Relaxed point defects in MgZr3N4 (I4/mmm)

Each is one defect in a periodic cell, named by the atoms that it adds and removes. Nearby atoms may have rearranged, and its site needn't be the most stable one. Unless it was free, the lattice is the bulk crystal's, which may come from another functional.

Sr in place of one Mg atom (Mg9N40SrZr30), relaxed in r2SCAN:
80
Lattice="-9.0592 4.5296 0 -4.5296 -9.0592 0 -9.0592 -4.5296 9.1025" pbc="T T T"
N -9.056 -6.793 0.001
Zr -6.819 -6.769 0.001
N -4.528 -6.633 0.002
Sr -13.586 -4.528 0.001
N -11.161 -4.524 -0.001
Mg -9.038 -4.518 0
N -6.811 -4.518 -0.001
Mg -4.533 -4.511 0.001
Zr -6.791 -2.263 0.001
N -4.535 -2.285 0.003
Zr -2.284 -2.294 0.003
Zr -11.299 -2.232 0
N -11.32 0.002 0.001
Mg -9.05 -0.015 0.001
N -6.771 -0.008 0.003
Mg -4.544 -0.008 0.002
N -2.421 -0.002 0.003
N -9.054 2.107 0.001
Zr -6.764 2.243 0.001
N -9.045 -4.525 2.246
Zr -6.82 -9.058 2.293
N -11.32 -6.795 2.314
Zr -9.056 -6.797 2.267
N -6.793 -6.791 2.313
Zr -11.298 -4.527 2.284
Zr -6.792 -4.524 2.274
N -4.53 -4.517 2.262
N -11.318 -2.261 2.312
Zr -9.052 -2.254 2.268
N -6.791 -2.263 2.316
Zr -4.531 -2.269 2.275
Zr -13.586 -2.236 2.287
Zr -11.321 0.002 2.285
N -9.053 -0.01 2.26
Zr -6.787 -0.001 2.283
N -4.538 -0.002 2.261
Zr -9.054 2.238 2.288
N -11.323 2.264 2.314
N -13.585 -4.527 2.403
N -9.056 -6.797 4.545
Zr -9.05 -4.527 4.536
N -6.788 -4.527 4.545
N -9.055 -2.261 4.544
Mg -6.79 -2.263 4.55
Zr -13.586 -9.057 4.552
N -11.322 -9.058 4.552
Zr -9.062 -9.063 4.552
N -18.115 -6.793 4.552
Mg -15.852 -6.793 4.555
N -13.587 -6.795 4.561
Mg -11.32 -6.794 4.552
N -15.854 -4.53 4.56
Zr -13.592 -4.529 4.569
N -11.321 -4.528 4.552
Mg -15.851 -2.263 4.552
N -13.586 -2.259 4.56
Mg -11.322 -2.262 4.552
Zr -13.58 0.008 4.552
N -11.321 0.003 4.553
N -9.057 -4.529 6.701
Zr -13.587 -11.294 6.816
N -11.318 -11.32 6.79
N -18.104 -9.054 6.844
Zr -15.855 -9.055 6.821
Zr -11.321 -9.058 6.82
N -13.589 -9.046 6.845
Zr -18.111 -6.787 6.83
N -15.851 -6.792 6.789
Zr -13.59 -6.802 6.837
N -11.324 -6.795 6.793
Zr -9.055 -6.82 6.817
N -18.112 -4.539 6.843
Zr -15.85 -4.532 6.831
Zr -11.344 -4.529 6.821
N -15.849 -2.265 6.792
Zr -13.586 -2.259 6.838
N -11.322 -2.261 6.791
Zr -15.822 0.002 6.812
N -13.597 -4.531 6.858
N -18.106 -6.77 9.101
